Relaxed structures from a DFT study of CoCp2 adsorbed on bare W(110)

They can include metastable forms and reference structures, such as a clean host or a free molecule. Learned potentials proposed many of the starting structures, and made any amorphous part.

A slab (C10CoH10W64), relaxed in r2SCAN+rVV10 with the first 32 atoms held:
85
Lattice="10.9511 0 0 -3.6504 10.3248 0 0 0 28" pbc="T T F"
W 0.913 1.291 5
W 3.65 1.291 5
W 6.388 1.291 5
W 9.126 1.291 5
W 0 3.872 5
W 2.738 3.872 5
W 5.476 3.872 5
W 8.213 3.872 5
W -0.913 6.453 5
W 1.825 6.453 5
W 4.563 6.453 5
W 7.301 6.453 5
W -1.825 9.034 5
W 0.913 9.034 5
W 3.65 9.034 5
W 6.388 9.034 5
W 0 0 7.235
W 2.738 0 7.235
W 5.476 0 7.235
W 8.213 0 7.235
W -0.913 2.581 7.235
W 1.825 2.581 7.235
W 4.563 2.581 7.235
W 7.301 2.581 7.235
W -1.825 5.162 7.235
W 0.913 5.162 7.235
W 3.65 5.162 7.235
W 6.388 5.162 7.235
W -2.738 7.744 7.235
W 0 7.744 7.235
W 2.738 7.744 7.235
W 5.476 7.744 7.235
W 8.191 3.865 9.443
W 6.403 9.054 9.437
W 0.912 1.292 9.468
W 3.654 1.288 9.482
W 6.383 1.294 9.476
W 9.12 1.291 9.473
W -0.022 3.867 9.462
W 2.71 3.881 9.477
W 5.446 3.886 9.487
W -0.896 6.447 9.479
W 4.545 6.47 9.494
W 7.3 6.454 9.462
W -1.807 9.032 9.465
W 0.943 9.022 9.502
W 3.66 9.035 9.482
W 1.83 6.449 9.554
W 0.005 0.008 11.619
W 5.507 0.014 11.65
W 8.199 0.036 11.624
W 1.799 2.571 11.61
W 4.55 2.575 11.644
W 7.277 2.602 11.627
W 10.021 2.555 11.611
W 6.412 5.166 11.614
W 5.471 7.786 11.645
W 8.176 7.801 11.555
W -0.897 10.318 11.619
W 0.868 5.067 11.707
W 9.106 5.176 11.655
W 0.025 7.744 11.747
W 3.605 5.104 11.819
W 2.78 7.802 11.854
C 5.198 6.006 13.366
C -0.683 5.759 13.481
H -1.839 5.496 13.604
C 4.662 7.418 13.638
H -0.959 8.063 13.578
H 6.255 5.783 13.681
Co 1.667 6.424 13.72
C -0.325 7.169 13.876
C 4.235 5.042 13.968
H 5.338 8.141 14.113
H 0.249 3.92 14.405
H 4.648 4.133 14.39
C 0.208 4.999 14.382
C 3.403 7.231 14.42
C 3.276 5.822 14.729
C 0.348 7.175 15.142
H 3.165 8.001 15.146
C 0.631 5.835 15.453
H 2.981 5.46 15.703
H 0.565 8.05 15.737
H 1.12 5.491 16.35

A slab (C10CoH10W64), relaxed in rev-vdW-DF2 with the first 32 atoms held:
85
Lattice="10.9873 0 0 -3.6624 10.3589 0 0 0 28.0924" pbc="T T F"
W 0.916 1.295 5.016
W 3.662 1.295 5.016
W 6.409 1.295 5.016
W 9.156 1.295 5.016
W 0 3.885 5.016
W 2.747 3.885 5.016
W 5.494 3.885 5.016
W 8.24 3.885 5.016
W -0.916 6.474 5.016
W 1.831 6.474 5.016
W 4.578 6.474 5.016
W 7.325 6.474 5.016
W -1.831 9.064 5.016
W 0.916 9.064 5.016
W 3.662 9.064 5.016
W 6.409 9.064 5.016
W 0 0 7.259
W 2.747 0 7.259
W 5.494 0 7.259
W 8.24 0 7.259
W -0.916 2.59 7.259
W 1.831 2.59 7.259
W 4.578 2.59 7.259
W 7.325 2.59 7.259
W -1.831 5.179 7.259
W 0.916 5.179 7.259
W 3.662 5.179 7.259
W 6.409 5.179 7.259
W -2.747 7.77 7.259
W 0 7.77 7.259
W 2.747 7.77 7.259
W 5.494 7.77 7.259
W 0.916 1.296 9.498
W 3.667 1.292 9.511
W 6.405 1.298 9.504
W 9.15 1.295 9.501
W -0.023 3.879 9.488
W 2.718 3.895 9.508
W 5.462 3.899 9.514
W 8.218 3.879 9.472
W -0.898 6.466 9.507
W 4.56 6.489 9.52
W 7.325 6.474 9.488
W -1.812 9.062 9.493
W 0.947 9.052 9.531
W 3.674 9.065 9.509
W 6.426 9.085 9.462
W 1.837 6.471 9.583
W 1.804 2.574 11.648
W 10.053 2.56 11.644
W 6.434 5.183 11.645
W 8.204 7.82 11.591
W 0.006 0.004 11.654
W 5.528 0.016 11.687
W 8.229 0.039 11.659
W 4.563 2.583 11.674
W 7.298 2.611 11.662
W 0.869 5.08 11.74
W 9.135 5.192 11.688
W 5.484 7.814 11.671
W -0.899 10.351 11.655
W 0.026 7.77 11.77
W 3.617 5.131 11.852
W 2.789 7.829 11.878
C 5.224 6.023 13.408
C -0.678 5.738 13.527
H -0.979 8.046 13.637
H -1.833 5.465 13.662
H 6.295 5.799 13.713
Co 1.693 6.438 13.749
C 4.699 7.44 13.686
C -0.325 7.156 13.918
C 4.261 5.063 14.018
H 5.385 8.162 14.168
H 0.269 3.892 14.449
H 4.662 4.134 14.429
C 0.222 4.979 14.425
C 3.438 7.258 14.47
C 3.31 5.848 14.787
C 0.359 7.166 15.184
H 3.188 8.039 15.191
C 0.653 5.821 15.493
H 3.009 5.486 15.768
H 0.571 8.046 15.787
H 1.141 5.474 16.4

A slab (C10CoH10W64), relaxed in vdW-DF2 with the first 32 atoms held:
85
Lattice="11.2424 0 0 -3.7475 10.5994 0 0 0 28.7448" pbc="T T F"
W 0.937 1.325 5.133
W 3.747 1.325 5.133
W 6.558 1.325 5.133
W 9.369 1.325 5.133
W 0 3.975 5.133
W 2.811 3.975 5.133
W 5.622 3.975 5.133
W 8.431 3.975 5.133
W -0.937 6.625 5.133
W 1.873 6.625 5.133
W 4.684 6.625 5.133
W 7.495 6.625 5.133
W -1.874 9.274 5.133
W 0.937 9.274 5.133
W 3.747 9.274 5.133
W 6.558 9.274 5.133
W 0 0 7.428
W 2.811 0 7.428
W 5.622 0 7.428
W 8.431 0 7.428
W -0.937 2.65 7.428
W 1.873 2.65 7.428
W 4.684 2.65 7.428
W 7.495 2.65 7.428
W -1.874 5.299 7.428
W 0.937 5.299 7.428
W 3.747 5.299 7.428
W 6.558 5.299 7.428
W -2.811 7.95 7.428
W 0 7.95 7.428
W 2.811 7.95 7.428
W 5.622 7.95 7.428
W 0.936 1.32 9.725
W 3.748 1.325 9.724
W 6.559 1.329 9.725
W 9.369 1.325 9.733
W -0.018 3.964 9.706
W 2.795 3.978 9.73
W 5.607 3.983 9.727
W 8.424 3.977 9.729
W -0.932 6.618 9.739
W 4.679 6.631 9.739
W 7.495 6.624 9.734
W -1.86 9.266 9.727
W 0.952 9.271 9.73
W 3.765 9.285 9.706
W 6.566 9.272 9.729
W 1.874 6.625 9.753
W 0.012 0.006 11.948
W 2.826 0.013 11.921
W 5.64 0.026 11.933
W 8.434 0.013 11.939
W 1.855 2.623 11.933
W 4.669 2.636 11.921
W 7.483 2.643 11.947
W 10.303 2.636 11.939
W 6.554 5.272 11.928
W -2.807 7.977 11.928
W 0.932 5.248 11.97
W -1.858 5.272 11.986
W 2.816 8.001 11.97
W 5.605 7.977 11.984
W 3.722 5.3 12.062
W 0.025 7.949 12.062
Co 1.873 6.623 13.733
H 6.465 5.343 14.169
C 5.508 5.89 14.234
C -1.759 7.355 14.231
H -2.713 7.905 14.169
C 4.3 5.215 14.623
C -0.549 8.023 14.626
H 4.206 4.146 14.733
H 8.773 5.257 14.691
C -1.662 5.975 14.67
C 5.406 7.266 14.679
H 6.208 7.99 14.698
H -0.45 9.092 14.739
C -0.416 5.81 15.305
C 3.454 6.178 15.284
C 0.292 7.054 15.286
C 4.157 7.425 15.311
H -0.064 4.891 15.753
H 3.801 8.34 15.761
H 2.68 5.889 15.982
H 1.065 7.336 15.988
